Relaxed point defects in Cd5OS4 (I-4m2)

Each is one defect in a periodic cell, named by the atoms that it adds and removes. Nearby atoms may have rearranged, and its site needn't be the most stable one. Unless it was free, the lattice is the bulk crystal's, which may come from another functional.

O in place of one Cd atom (Cd44O10S36, charge -1, atomic moments summing to 0.7 μB), loosely relaxed in r2SCAN:
90
Lattice="12.2795 0 0 0 12.2795 0 6.1398 6.1398 13.8151" pbc="T T T"
Cd 8.195 4.056 0.008
Cd 8.198 8.223 0.012
Cd 8.185 12.278 0.006
S 4.155 6.135 1.445
S 4.119 2.025 1.528
S 12.355 2.046 1.457
S 8.156 6.137 1.464
S 12.266 6.132 1.48
S 4.128 10.241 1.524
S 12.358 10.224 1.461
S 8.25 2.018 1.562
S 8.26 10.26 1.566
Cd 2.091 6.132 2.903
Cd 6.165 2.064 3.032
Cd 10.355 2.14 2.991
Cd 6.145 6.134 3.022
Cd 10.196 6.132 2.951
Cd 10.364 10.136 3.005
Cd 6.173 10.203 3.032
Cd 2.069 1.942 3.073
Cd 2.079 10.317 3.069
S 2.075 4.108 4.389
S 2.078 8.154 4.389
S 10.947 12.282 4.418
S 6.156 4.1 4.525
S 10.196 4.128 4.483
S 10.195 8.137 4.481
S 6.154 8.168 4.527
S 6.152 12.274 4.502
S 14.057 12.268 4.618
O 10.249 12.289 5.842
Cd 12.315 4.214 5.901
Cd 12.316 8.063 5.899
Cd 3.984 12.281 5.883
Cd 4.049 4.104 5.953
Cd 8.199 4.098 6.05
Cd 4.049 8.171 5.957
Cd 8.198 8.179 6.049
Cd 7.993 12.28 6.232
O 4.083 6.136 6.916
O 12.308 9.935 6.902
O 4.06 10.241 6.852
O 4.06 14.317 6.855
O 12.311 14.625 6.91
O 8.198 6.139 6.965
O 12.299 6.14 6.97
O 8.144 10.215 6.958
O 8.144 14.343 6.964
Cd 14.234 10.297 7.725
Cd 10.36 10.358 7.662
Cd 10.361 14.202 7.667
Cd 14.238 14.267 7.737
Cd 6.124 6.142 7.851
Cd 10.264 6.139 7.947
Cd 14.332 6.139 7.938
Cd 6.054 10.201 7.851
Cd 6.055 14.363 7.858
S 14.371 8.243 9.324
S 10.216 8.273 9.276
S 6.141 12.28 9.311
S 10.249 12.278 9.332
S 14.34 12.278 9.314
S 10.219 16.285 9.281
S 14.374 16.321 9.333
S 6.135 8.178 9.355
S 6.137 16.387 9.358
Cd 12.275 8.196 10.735
Cd 12.276 16.369 10.74
Cd 8.225 8.191 10.791
Cd 16.365 8.182 10.836
Cd 8.215 12.276 10.775
Cd 12.296 12.28 10.804
Cd 16.359 12.277 10.796
Cd 8.227 16.362 10.793
Cd 16.37 16.377 10.846
S 8.236 6.138 12.299
S 12.308 6.144 12.283
S 8.213 10.238 12.303
S 12.305 10.211 12.31
S 16.382 10.24 12.328
S 8.213 14.313 12.304
S 12.311 14.348 12.309
S 16.384 14.313 12.33
S 16.387 6.143 12.35
Cd 6.19 6.135 13.784
Cd 6.171 10.241 13.782
Cd 10.257 10.196 13.807
Cd 6.172 14.306 13.789
Cd 10.262 14.349 13.802
Cd 10.281 18.415 13.811

O in place of one Cd atom (Cd44O10S36, charge -3, atomic moments summing to 0.8 μB), loosely relaxed in r2SCAN:
90
Lattice="12.2795 0 0 0 12.2795 0 6.1398 6.1398 13.8151" pbc="T T T"
Cd 12.283 4.003 0.087
Cd 12.281 8.274 0.081
S 4.189 6.142 1.386
S 8.089 6.143 1.386
S 12.277 6.14 1.443
S 4.089 2.039 1.49
S 8.185 2.036 1.491
S 4.088 10.239 1.488
S 8.182 10.241 1.489
S 12.276 1.98 1.561
S 12.273 10.295 1.558
Cd 2.126 6.139 2.84
Cd 10.151 6.14 2.842
Cd 6.137 2.052 3.02
Cd 6.139 6.136 3.044
Cd 6.134 10.221 3.02
Cd 2.057 1.903 3.101
Cd 10.216 1.905 3.104
Cd 2.055 10.364 3.097
Cd 10.213 10.369 3.1
S 2.125 4.125 4.331
S 10.153 4.127 4.333
S 2.122 8.146 4.334
S 10.153 8.148 4.333
S 6.149 4.095 4.528
S 6.143 8.177 4.528
S 6.15 12.276 4.497
S 10.445 12.276 4.679
S 14.124 12.273 4.676
Cd 12.278 4.281 5.703
Cd 12.274 7.999 5.707
Cd 4.017 12.281 5.918
Cd 8.277 12.28 5.933
Cd 4.033 4.074 6.007
Cd 8.258 4.06 6.028
Cd 4.029 8.214 6.013
Cd 8.253 8.213 6.023
O 4.074 6.142 6.907
O 8.208 6.138 6.912
O 12.282 6.139 6.893
O 12.278 9.735 6.884
O 4.074 10.241 6.885
O 8.199 10.24 6.894
O 4.075 14.325 6.882
O 8.201 14.315 6.899
O 12.288 14.826 6.882
Cd 10.484 10.465 7.73
Cd 14.087 10.461 7.711
Cd 10.502 14.086 7.736
Cd 14.101 14.112 7.715
Cd 6.14 6.145 7.805
Cd 6.136 10.269 7.763
Cd 6.136 14.297 7.765
Cd 10.276 6.137 7.901
Cd 14.29 6.143 7.899
O 12.319 12.281 8.296
S 6.136 8.204 9.295
S 10.196 8.266 9.254
S 14.36 8.272 9.253
S 6.113 12.284 9.318
S 10.199 16.289 9.255
S 14.361 16.298 9.258
S 6.139 16.363 9.293
S 9.847 12.278 9.373
S 14.69 12.284 9.366
Cd 12.26 12.277 10.509
Cd 12.279 8.19 10.675
Cd 12.28 16.373 10.679
Cd 8.205 8.195 10.755
Cd 16.35 8.197 10.758
Cd 8.207 16.37 10.754
Cd 16.355 16.373 10.757
Cd 7.982 12.281 10.972
Cd 16.537 12.278 10.992
S 12.275 6.142 12.236
S 12.277 10.263 12.177
S 12.274 14.294 12.172
S 8.186 6.142 12.29
S 16.37 6.145 12.291
S 8.155 10.177 12.37
S 16.4 10.172 12.379
S 8.154 14.385 12.367
S 16.399 14.39 12.374
Cd 10.293 10.199 13.745
Cd 14.26 10.197 13.749
Cd 10.293 14.363 13.742
Cd 14.258 14.363 13.742
Cd 6.139 6.139 13.799
Cd 10.253 6.14 13.784
Cd 14.3 6.14 13.781

O in place of one Cd atom (Cd44O10S36, charge +1, atomic moments summing to 0.8 μB), loosely relaxed in r2SCAN:
90
Lattice="12.2795 0 0 0 12.2795 0 6.1398 6.1398 13.8151" pbc="T T T"
Cd 4.103 4.079 0.015
Cd 8.182 4.073 0.021
Cd 4.095 8.23 0.034
Cd 8.185 8.221 0.038
Cd 4.086 12.283 0.029
Cd 8.187 12.277 0.029
S 12.277 2.082 1.391
S 12.277 10.19 1.361
S 4.135 6.146 1.488
S 8.15 6.14 1.493
S 12.279 6.136 1.486
S 4.09 2.033 1.562
S 8.19 2.026 1.566
S 4.07 10.27 1.591
S 8.212 10.264 1.593
Cd 1.975 2.093 2.945
Cd 2.074 6.131 2.935
Cd 10.21 6.122 2.942
Cd 10.303 2.085 2.952
Cd 6.142 6.141 3.044
Cd 1.933 10.144 2.954
Cd 10.347 10.139 2.961
Cd 6.139 2.043 3.069
Cd 6.141 10.239 3.074
S 2.056 4.101 4.447
S 6.143 4.094 4.547
S 10.226 4.094 4.454
S 2.056 8.149 4.457
S 10.225 8.144 4.46
S 6.14 8.184 4.549
S 10.758 12.274 4.466
S 13.807 12.28 4.458
S 6.141 12.283 4.598
O 12.283 12.469 5.213
Cd 12.283 4.223 5.906
Cd 12.281 8.032 5.924
Cd 4.06 4.11 5.974
Cd 8.223 4.11 5.982
Cd 4.061 8.166 5.985
Cd 8.219 8.169 5.987
Cd 4.049 12.282 6.116
Cd 8.22 12.284 6.136
O 4.071 6.136 6.933
O 8.203 6.138 6.933
O 4.038 10.245 6.886
O 8.236 10.245 6.892
O 4.041 14.32 6.891
O 8.235 14.322 6.902
O 12.276 6.125 6.993
O 12.278 9.892 6.981
O 12.283 14.686 7.045
Cd 6.137 6.141 7.835
Cd 6.134 10.209 7.815
Cd 10.328 10.237 7.815
Cd 14.229 10.237 7.815
Cd 10.31 14.326 7.845
Cd 14.253 14.323 7.845
Cd 6.133 14.352 7.826
Cd 10.227 6.137 7.934
Cd 14.326 6.135 7.934
S 6.134 8.192 9.315
S 6.14 12.279 9.274
S 10.253 12.275 9.301
S 14.309 12.273 9.302
S 6.135 16.371 9.319
S 10.215 8.205 9.359
S 14.334 8.204 9.359
S 10.214 16.358 9.375
S 14.335 16.356 9.375
Cd 8.171 8.195 10.826
Cd 12.274 8.179 10.83
Cd 16.378 8.19 10.829
Cd 8.208 12.275 10.768
Cd 12.281 12.291 10.837
Cd 16.355 12.266 10.771
Cd 8.166 16.364 10.837
Cd 12.273 16.384 10.841
Cd 16.386 16.355 10.839
S 8.203 6.142 12.315
S 16.35 6.136 12.316
S 12.282 10.228 12.331
S 16.349 10.246 12.307
S 8.212 10.252 12.302
S 8.218 14.299 12.301
S 16.339 14.292 12.304
S 12.275 6.143 12.359
S 12.279 14.342 12.351
Cd 6.143 10.292 13.736
Cd 6.14 14.248 13.722
Cd 6.137 6.152 13.758

S in place of one Cd atom (Cd44O9S37, charge +2), loosely relaxed in r2SCAN:
90
Lattice="12.2795 0 0 0 12.2795 0 6.1398 6.1398 13.8151" pbc="T T T"
Cd 4.108 4.058 0.014
Cd 8.17 4.064 0.016
Cd 4.061 8.231 0.026
Cd 8.212 8.233 0.026
Cd 4.09 12.279 0.008
Cd 8.181 12.279 0.007
S 4.091 2.017 1.548
S 8.187 2.019 1.545
S 12.278 2.033 1.452
S 4.137 6.14 1.455
S 8.145 6.144 1.46
S 12.279 6.144 1.51
S 12.278 10.214 1.451
S 4.058 10.269 1.572
S 8.222 10.271 1.572
Cd 2.006 2.08 2.93
Cd 10.27 2.081 2.931
Cd 2.11 6.125 2.905
Cd 10.173 6.126 2.913
Cd 6.141 2.036 3.032
Cd 6.139 6.157 3.002
Cd 1.973 10.099 2.982
Cd 10.305 10.099 2.984
Cd 6.141 10.2 3.021
S 2.102 4.074 4.447
S 10.187 4.075 4.449
S 6.142 4.1 4.474
S 2.074 8.106 4.477
S 10.216 8.109 4.483
S 6.145 8.176 4.522
S 6.146 12.259 4.515
S 10.575 12.313 4.565
S 13.988 12.311 4.564
Cd 12.286 4.525 5.619
Cd 12.287 8.128 5.926
Cd 4.046 12.242 5.947
S 12.282 12.616 5.904
Cd 4.118 4.152 5.958
Cd 8.166 4.151 5.954
Cd 4.096 8.191 5.99
Cd 8.192 8.193 5.993
Cd 8.241 12.243 5.954
O 12.282 14.04 6.311
O 4.149 14.308 6.795
O 8.137 14.31 6.796
O 4.085 6.145 6.933
O 8.189 6.145 6.931
O 12.279 10.038 6.886
O 4.052 10.258 6.887
O 8.224 10.258 6.893
O 12.276 6.163 6.993
Cd 10.315 10.215 7.793
Cd 14.243 10.219 7.79
Cd 6.137 10.259 7.819
Cd 6.143 14.311 7.812
Cd 6.139 6.158 7.871
Cd 10.207 6.19 7.899
Cd 14.347 6.19 7.905
Cd 9.776 14.319 8.197
Cd 14.791 14.319 8.196
S 6.134 8.222 9.306
S 6.136 12.291 9.324
S 6.133 16.354 9.299
S 10.207 8.22 9.36
S 14.343 8.224 9.36
S 10.258 12.228 9.355
S 14.297 12.23 9.355
S 10.25 16.409 9.353
S 14.293 16.405 9.352
Cd 8.162 8.196 10.818
Cd 12.275 8.183 10.801
Cd 16.388 8.196 10.819
Cd 8.178 12.223 10.849
Cd 16.378 12.223 10.85
Cd 8.158 16.401 10.841
Cd 16.389 16.4 10.84
Cd 12.278 12.301 10.909
Cd 12.272 16.368 10.891
S 8.19 6.15 12.321
S 16.358 6.148 12.319
S 12.275 6.152 12.339
S 12.279 10.208 12.329
S 8.195 14.321 12.291
S 16.354 14.322 12.29
S 8.191 10.211 12.352
S 16.365 10.211 12.352
S 12.277 14.351 12.379
Cd 6.133 6.124 13.775
Cd 6.139 10.263 13.811
Cd 6.136 14.286 13.761

Cd in place of one O atom (Cd46O8S36, charge +2), relaxed in r2SCAN:
90
Lattice="12.2795 0 0 0 12.2795 0 6.1398 6.1398 13.8151" pbc="T T T"
Cd 4.105 0.005 0.002
Cd 8.167 0.009 0
Cd 4.107 4.071 -0.001
Cd 8.171 4.078 0
Cd 12.281 4.107 0.022
Cd 12.28 12.263 0.027
S 4.102 2.038 1.5
S 8.176 2.043 1.498
S 12.279 2.046 1.489
S 4.125 6.139 1.455
S 8.158 6.143 1.457
S 12.28 6.149 1.514
S 4.125 10.217 1.455
S 8.159 10.222 1.457
S 12.281 10.215 1.511
Cd 2.038 2.041 2.93
Cd 10.238 2.043 2.929
Cd 2.102 6.175 2.919
Cd 10.181 6.18 2.922
Cd 2.101 10.184 2.918
Cd 10.183 10.187 2.921
Cd 6.14 2.04 2.987
Cd 6.14 6.162 2.976
Cd 6.14 10.202 2.972
S 2.092 4.092 4.429
S 6.15 4.103 4.44
S 10.197 4.097 4.425
S 2.099 12.266 4.422
S 6.151 12.257 4.438
S 10.196 12.268 4.422
S 2.049 8.179 4.482
S 6.147 8.182 4.489
S 10.245 8.181 4.485
Cd 12.283 4.723 5.541
Cd 12.287 11.665 5.548
Cd 4.131 4.146 5.918
Cd 8.166 4.145 5.924
Cd 4.134 12.223 5.916
Cd 8.166 12.225 5.922
Cd 4.106 8.185 5.954
Cd 8.188 8.186 5.956
Cd 12.287 8.192 5.955
O 4.21 14.325 6.798
O 8.094 14.324 6.803
O 4.1 6.142 6.905
O 8.187 6.142 6.905
O 4.102 10.229 6.904
O 8.187 10.229 6.906
Cd 12.299 14.33 6.874
O 12.28 6.254 7.014
O 12.283 10.126 7.016
Cd 6.145 6.149 7.857
Cd 10.182 6.176 7.894
Cd 14.386 6.175 7.893
Cd 6.146 10.225 7.859
Cd 10.183 10.206 7.895
Cd 14.389 10.205 7.892
Cd 6.154 14.327 7.853
Cd 9.66 14.328 8.248
Cd 14.955 14.331 8.267
S 6.134 8.187 9.329
S 6.131 12.285 9.325
S 6.128 16.369 9.326
S 10.21 8.191 9.377
S 14.333 8.19 9.376
S 10.219 12.236 9.389
S 14.322 12.239 9.38
S 10.213 16.423 9.389
S 14.32 16.421 9.385
Cd 8.154 8.183 10.844
Cd 12.271 8.184 10.831
Cd 16.392 8.184 10.842
Cd 8.135 12.226 10.885
Cd 16.405 12.224 10.885
Cd 12.271 12.285 10.882
Cd 8.131 16.423 10.888
Cd 12.265 16.364 10.881
Cd 16.405 16.428 10.89
S 12.275 6.146 12.315
S 12.278 10.224 12.315
S 8.173 14.323 12.297
S 12.279 14.324 12.323
S 16.384 14.324 12.295
S 8.178 6.165 12.359
S 16.376 6.168 12.361
S 8.18 10.205 12.356
S 16.378 10.205 12.356
Cd 6.14 14.32 13.81
Cd 10.218 14.316 13.785
Cd 14.342 14.322 13.787

Cd in place of one O atom (Cd46O8S36, charge +4), relaxed in r2SCAN:
90
Lattice="12.2795 0 0 0 12.2795 0 6.1398 6.1398 13.8151" pbc="T T T"
Cd 4.148 0.007 0.014
Cd 4.149 4.081 0.016
S 8.12 2.041 1.431
S 12.425 2.039 1.422
S 4.136 6.155 1.446
S 4.137 10.213 1.443
S 4.138 2.043 1.498
S 8.15 6.148 1.458
S 12.341 6.162 1.511
S 8.146 10.214 1.457
S 12.34 10.204 1.513
Cd 10.285 2.035 2.533
Cd 10.217 6.363 2.764
Cd 10.213 9.97 2.759
Cd 2.155 6.176 2.941
Cd 2.157 10.194 2.939
Cd 2.117 2.04 2.955
Cd 6.142 2.045 2.979
Cd 6.125 6.183 2.964
Cd 6.122 10.178 2.964
S 2.1 4.078 4.444
S 6.131 4.096 4.432
S 10.206 4.154 4.382
S 10.188 12.187 4.365
S 2.09 12.285 4.445
S 6.122 12.268 4.424
S 2.06 8.185 4.488
S 6.157 8.181 4.497
S 10.242 8.17 4.522
Cd 12.34 4.814 5.511
Cd 12.325 11.553 5.486
Cd 9.865 14.311 5.533
Cd 8.042 4.478 5.897
Cd 8.02 11.898 5.906
Cd 4.118 4.171 5.952
Cd 4.113 8.188 5.958
Cd 8.161 8.191 5.987
Cd 12.319 8.186 5.971
Cd 4.114 12.21 5.951
O 4.209 14.329 6.766
O 8.188 14.332 6.849
O 4.106 6.157 6.925
O 4.106 10.222 6.922
O 12.283 6.263 7.037
O 12.28 10.118 7.027
O 8.183 6.252 7.051
O 8.181 10.126 7.056
Cd 6.142 14.336 7.791
Cd 14.394 6.192 7.932
Cd 14.389 10.199 7.918
Cd 6.076 6.19 7.985
Cd 10.224 6.222 7.96
Cd 6.07 10.192 7.989
Cd 10.226 10.168 7.958
Cd 14.974 14.331 8.269
Cd 9.443 14.341 8.64
S 6.19 12.329 9.306
S 6.189 16.338 9.313
S 10.263 4.18 9.4
S 6.149 8.19 9.444
S 10.257 8.195 9.45
S 14.362 8.199 9.398
S 10.266 12.215 9.389
S 14.342 12.255 9.353
S 14.339 16.407 9.354
Cd 8.205 8.192 10.889
Cd 12.325 8.188 10.868
Cd 16.382 8.188 10.904
Cd 8.174 12.18 10.903
Cd 16.433 12.244 10.858
Cd 12.321 12.293 10.879
Cd 12.321 16.364 10.882
Cd 16.428 16.407 10.859
Cd 8.171 16.481 10.911
S 8.211 14.327 12.242
S 12.291 6.137 12.314
S 12.293 10.241 12.314
S 12.285 14.328 12.311
S 16.411 14.325 12.299
S 16.401 6.134 12.359
S 8.222 6.179 12.389
S 8.226 10.206 12.386
S 16.407 10.241 12.361
Cd 14.341 14.321 13.745
Cd 6.174 10.279 13.809
Cd 14.326 10.255 13.769
Cd 6.2 14.323 13.763
Cd 10.226 14.323 13.764
Cd 6.167 18.361 13.806
Cd 14.322 18.386 13.77

Cd in place of one O atom (Cd46O8S36, charge +3, atomic moments summing to 0.5 μB), relaxed in r2SCAN:
90
Lattice="12.2795 0 0 0 12.2795 0 6.1398 6.1398 13.8151" pbc="T T T"
Cd 4.119 0.007 0.012
Cd 4.118 4.081 0.007
Cd 12.279 4.118 0.002
Cd 12.277 12.255 0.006
S 8.082 2.041 1.413
S 4.091 2.044 1.5
S 12.322 2.046 1.461
S 4.127 6.142 1.466
S 8.156 6.14 1.457
S 12.316 6.151 1.509
S 4.129 10.223 1.466
S 8.158 10.223 1.461
S 12.32 10.218 1.508
Cd 10.185 2.045 2.663
Cd 10.208 6.292 2.834
Cd 10.213 10.076 2.835
Cd 2.054 2.042 2.948
Cd 6.11 2.039 2.988
Cd 2.123 6.167 2.952
Cd 6.136 6.166 2.98
Cd 2.127 10.201 2.95
Cd 6.136 10.197 2.98
S 10.17 4.09 4.342
S 10.165 12.276 4.34
S 6.142 4.094 4.446
S 6.141 12.265 4.446
S 2.08 4.076 4.456
S 2.054 8.183 4.49
S 6.145 8.181 4.494
S 10.242 8.182 4.504
S 2.082 12.288 4.456
Cd 12.287 4.694 5.563
Cd 12.286 11.676 5.559
Cd 4.123 4.15 5.938
Cd 8.122 4.24 5.929
Cd 8.119 12.136 5.934
Cd 4.124 12.224 5.941
Cd 10.617 14.323 5.906
Cd 4.106 8.186 5.967
Cd 8.17 8.188 5.965
Cd 12.303 8.189 5.964
O 4.275 14.327 6.796
O 8.35 14.328 6.785
O 4.098 6.143 6.914
O 8.188 6.169 6.938
O 4.098 10.229 6.913
O 8.187 10.204 6.941
O 12.262 6.241 7.005
O 12.262 10.135 7.007
Cd 6.267 14.332 7.758
Cd 6.122 6.16 7.893
Cd 10.191 6.195 7.913
Cd 14.374 6.17 7.892
Cd 6.122 10.22 7.896
Cd 10.191 10.19 7.915
Cd 14.375 10.208 7.892
Cd 15.007 14.332 8.259
Cd 9.653 14.336 8.593
S 6.173 12.327 9.287
S 14.32 12.261 9.342
S 6.171 16.336 9.29
S 14.318 16.399 9.348
S 6.14 8.189 9.354
S 10.219 8.192 9.394
S 14.326 8.189 9.361
S 10.216 4.226 9.473
S 10.22 12.164 9.466
Cd 12.281 8.185 10.835
Cd 16.376 8.184 10.837
Cd 16.417 12.241 10.838
Cd 16.416 16.409 10.843
Cd 8.168 8.189 10.851
Cd 8.115 12.204 10.929
Cd 12.313 12.289 10.892
Cd 12.309 16.364 10.897
Cd 8.111 16.46 10.935
S 12.272 6.149 12.314
S 16.389 6.147 12.329
S 12.274 10.226 12.311
S 16.39 10.226 12.326
S 8.195 14.329 12.291
S 12.284 14.325 12.333
S 16.401 14.323 12.285
S 8.187 6.191 12.383
S 8.188 10.193 12.376
Cd 14.319 10.246 13.764
Cd 6.165 14.323 13.791
Cd 10.226 14.322 13.799
Cd 14.352 14.323 13.772
Cd 14.317 18.394 13.766

Cd in place of one S atom (Cd46O9S35, charge +4), relaxed in r2SCAN:
90
Lattice="12.2795 0 0 0 12.2795 0 6.1398 6.1398 13.8151" pbc="T T T"
Cd 12.273 0.026 0
Cd 12.278 4.063 0.001
Cd 12.256 8.181 0.012
S 8.268 6.126 1.427
S 8.265 10.237 1.426
S 8.161 2.038 1.527
S 12.287 2.043 1.511
S 12.228 6.133 1.488
S 4.045 6.152 1.498
S 4.042 10.227 1.494
S 12.225 10.233 1.485
S 4.149 2.046 1.566
Cd 6.233 5.522 2.593
Cd 6.232 10.836 2.587
Cd 4.054 8.19 2.918
Cd 2.031 2.041 2.985
Cd 10.237 2.04 2.988
Cd 10.224 10.246 3.048
Cd 6.188 2.036 3.116
Cd 1.807 5.951 3.082
Cd 10.227 6.122 3.053
Cd 1.798 10.411 3.083
S 10.239 4.075 4.488
S 2.19 8.181 4.529
S 10.177 8.184 4.504
S 10.238 12.287 4.489
S 2.081 4.022 4.563
S 6.147 4.117 4.577
S 6.145 12.233 4.574
S 2.082 12.339 4.562
Cd 8.25 4.081 6.007
Cd 12.261 4.054 5.969
Cd 8.246 12.295 6.006
Cd 12.262 12.319 5.97
Cd 4.096 4.077 6.056
Cd 12.2 8.185 6.053
Cd 4.096 12.301 6.057
Cd 8.431 8.19 6.346
Cd 3.905 8.193 6.589
O 8.204 6.135 6.93
O 12.292 6.141 6.87
O 8.203 10.244 6.934
O 12.292 10.23 6.87
O 4.109 14.328 6.949
O 8.196 14.327 6.918
O 12.276 14.326 6.933
O 4.12 6.122 6.969
O 4.119 10.261 6.976
Cd 14.318 14.331 7.847
Cd 14.264 6.035 7.904
Cd 6.188 6.072 7.919
Cd 10.296 6.067 7.906
Cd 6.188 10.315 7.925
Cd 10.296 10.319 7.906
Cd 14.261 10.347 7.906
Cd 6.165 14.331 7.862
Cd 10.238 14.33 7.858
S 14.375 8.19 9.223
S 6.164 8.191 9.258
S 10.238 8.192 9.275
S 6.142 12.325 9.357
S 10.232 12.318 9.368
S 14.349 12.33 9.363
S 6.141 16.341 9.354
S 10.229 16.345 9.366
S 14.347 16.331 9.364
Cd 8.184 8.187 10.789
Cd 12.323 8.185 10.755
Cd 16.406 8.184 10.772
Cd 8.177 12.275 10.821
Cd 12.293 12.263 10.807
Cd 16.391 12.29 10.841
Cd 8.174 16.382 10.818
Cd 12.29 16.386 10.804
Cd 16.391 16.361 10.841
S 8.174 6.149 12.311
S 12.324 6.154 12.305
S 16.424 6.16 12.27
S 8.181 10.227 12.313
S 12.33 10.215 12.307
S 16.429 10.21 12.27
S 8.121 14.329 12.305
S 12.344 14.325 12.283
S 16.395 14.325 12.322
Cd 10.24 14.331 13.526
Cd 10.24 6.342 13.662
Cd 10.248 10.04 13.668
Cd 14.416 6.201 13.751
Cd 14.423 10.159 13.756
Cd 14.36 14.321 13.764

Cd in place of one S atom (Cd46O9S35, charge +3, atomic moments summing to 0.5 μB), relaxed in r2SCAN:
90
Lattice="12.2795 0 0 0 12.2795 0 6.1398 6.1398 13.8151" pbc="T T T"
S 8.246 6.135 1.44
S 8.245 10.232 1.438
S 4.131 2.045 1.546
S 8.181 2.043 1.517
S 12.294 2.043 1.508
S 12.221 6.131 1.474
S 4.032 6.191 1.516
S 4.03 10.18 1.516
S 12.221 10.231 1.473
Cd 6.221 5.726 2.73
Cd 6.22 10.623 2.734
Cd 2.043 2.036 2.998
Cd 10.247 2.04 2.992
Cd 1.874 6.019 3.013
Cd 10.227 6.12 3.037
Cd 10.226 10.247 3.033
Cd 1.872 10.338 3.014
Cd 6.178 2.034 3.054
Cd 4.516 8.181 3.286
S 2.067 4.06 4.521
S 10.237 4.079 4.492
S 2.165 8.178 4.45
S 10.184 8.183 4.496
S 2.066 12.295 4.523
S 10.237 12.283 4.494
S 6.147 4.096 4.554
S 6.145 12.256 4.555
Cd 4.083 4.081 6.017
Cd 8.233 4.08 5.996
Cd 12.276 4.071 5.965
Cd 12.254 8.19 5.99
Cd 4.082 12.3 6.018
Cd 8.231 12.298 5.996
Cd 12.276 12.309 5.965
Cd 8.395 8.189 6.287
Cd 3.959 8.193 6.405
O 4.115 6.137 6.941
O 8.19 6.142 6.915
O 12.297 6.152 6.864
O 4.114 10.247 6.947
O 8.19 10.236 6.918
O 12.297 10.226 6.865
O 4.099 14.33 6.927
O 8.189 14.328 6.918
O 12.28 14.33 6.916
Cd 10.24 14.331 7.849
Cd 14.318 14.332 7.849
Cd 6.17 6.093 7.91
Cd 10.291 6.087 7.88
Cd 14.28 6.078 7.892
Cd 6.172 10.291 7.915
Cd 10.291 10.3 7.879
Cd 14.278 10.312 7.892
Cd 6.151 14.33 7.856
S 6.172 8.19 9.292
S 10.233 8.193 9.276
S 14.353 8.194 9.264
S 6.138 12.311 9.347
S 10.227 12.306 9.346
S 6.135 16.351 9.344
S 10.226 16.357 9.345
S 14.335 16.35 9.348
S 14.335 12.316 9.351
Cd 8.206 8.186 10.82
Cd 12.297 8.189 10.784
Cd 16.397 8.184 10.784
Cd 8.179 12.27 10.82
Cd 12.281 12.273 10.812
Cd 16.38 12.283 10.834
Cd 8.176 16.385 10.818
Cd 12.281 16.383 10.811
Cd 16.38 16.366 10.835
S 8.19 6.14 12.326
S 12.294 6.148 12.315
S 16.401 6.156 12.285
S 8.191 10.234 12.325
S 12.299 10.229 12.316
S 16.404 10.215 12.282
S 8.126 14.327 12.297
S 12.284 14.328 12.297
S 16.369 14.324 12.314
Cd 10.201 14.328 13.639
Cd 10.24 6.227 13.76
Cd 14.374 6.189 13.765
Cd 18.413 6.162 13.809
Cd 10.242 10.143 13.757
Cd 6.135 10.205 13.806
Cd 14.382 10.18 13.767
Cd 14.324 14.322 13.759
Cd 18.39 14.319 13.813
